Relaxed surfaces of Zr5C4 (R-3m)

Miller indices refer to the conventional cell with roughly a = 3.3 Å, c = 40.5 Å. A slab's termination, or an adsorbate's site, needn't be the most stable one. Unless it was free, the lattice is the bulk crystal's, which may come from another functional.

A (0001) slab with O added as an adsorbate (16 C, 1 O and 20 Zr atoms), relaxed in RPBE with the first 20 atoms held:
37
Lattice="6.7313 0 0 -3.3657 5.8295 0 0 0 25.6117" pbc="T T F"
Zr 0 0 6.274
Zr 3.366 0 6.274
Zr -1.683 2.915 6.274
Zr 1.683 2.915 6.274
C 0 1.943 7.371
C 3.366 1.943 7.371
C -1.683 4.858 7.371
C 1.683 4.858 7.371
Zr 1.683 0.972 8.904
Zr 5.048 0.972 8.904
Zr 0 3.886 8.904
Zr 3.366 3.886 8.904
C 0 0 10.181
C 3.366 0 10.181
C -1.683 2.915 10.181
C 1.683 2.915 10.181
Zr 0 1.943 11.556
Zr 3.366 1.943 11.556
Zr -1.683 4.858 11.556
Zr 1.683 4.858 11.556
C 1.682 0.972 12.933
C 5.05 0.972 12.933
C 0 3.885 12.933
C 3.366 3.886 12.929
Zr 0 0.02 14.221
Zr 3.365 0 14.191
Zr -1.666 2.905 14.221
Zr 1.666 2.905 14.221
C 0 1.943 15.748
C 3.366 1.95 15.707
C -1.687 4.855 15.707
C 1.688 4.855 15.707
Zr 3.366 3.887 16.803
Zr 1.753 0.932 16.914
Zr 4.977 0.93 16.915
Zr 0 3.967 16.914
O 3.365 0 17.985

A (0001) slab with Zr beyond the crystal's formula (4 C and 6 Zr atoms, net moment 1.9 μB), relaxed in r2SCAN:
10
Lattice="3.3483 0 0 -1.6741 2.8997 0 0 0 28.5094" pbc="T T F"
Zr 0 0 7.646
C 0 1.933 8.791
Zr 1.674 0.967 10.212
C 0 0 11.619
Zr 0 1.933 12.787
Zr 0 0 15.722
C 0 1.933 16.891
Zr 1.674 0.967 18.297
C 0 0 19.719
Zr 0 1.933 20.863

A (0001) slab with C2Zr3 beyond the crystal's formula (6 C and 8 Zr atoms, net moment 1.9 μB), relaxed in r2SCAN:
14
Lattice="3.3483 0 0 -1.6741 2.8997 0 0 0 33.7968" pbc="T T F"
Zr 0 0 7.581
C 0 1.933 8.717
Zr 1.674 0.967 10.197
C 0 0 11.505
Zr 0 1.933 12.802
C 1.674 0.967 14.283
Zr 0 0 15.433
Zr 1.674 0.967 18.364
C 0 0 19.514
Zr 0 1.933 20.995
C 1.674 0.967 22.292
Zr 0 0 23.6
C 0 1.933 25.08
Zr 1.674 0.967 26.215

A (0001) slab with C2Zr4 beyond the crystal's formula (6 C and 9 Zr atoms, net moment 2.2 μB), relaxed in r2SCAN:
15
Lattice="3.3483 0 0 -1.6741 2.8997 0 0 0 36.7314" pbc="T T F"
Zr 0 0 7.695
C 0 1.933 8.897
Zr 1.674 0.967 10.174
Zr 0 1.933 13.076
C 1.674 0.967 14.232
Zr 0 0 15.724
C 0 1.933 16.996
Zr 1.674 0.967 18.366
C 0 0 19.736
Zr 0 1.933 21.007
C 1.674 0.967 22.5
Zr 0 0 23.655
Zr 1.674 0.967 26.558
C 0 0 27.834
Zr 0 1.933 29.036
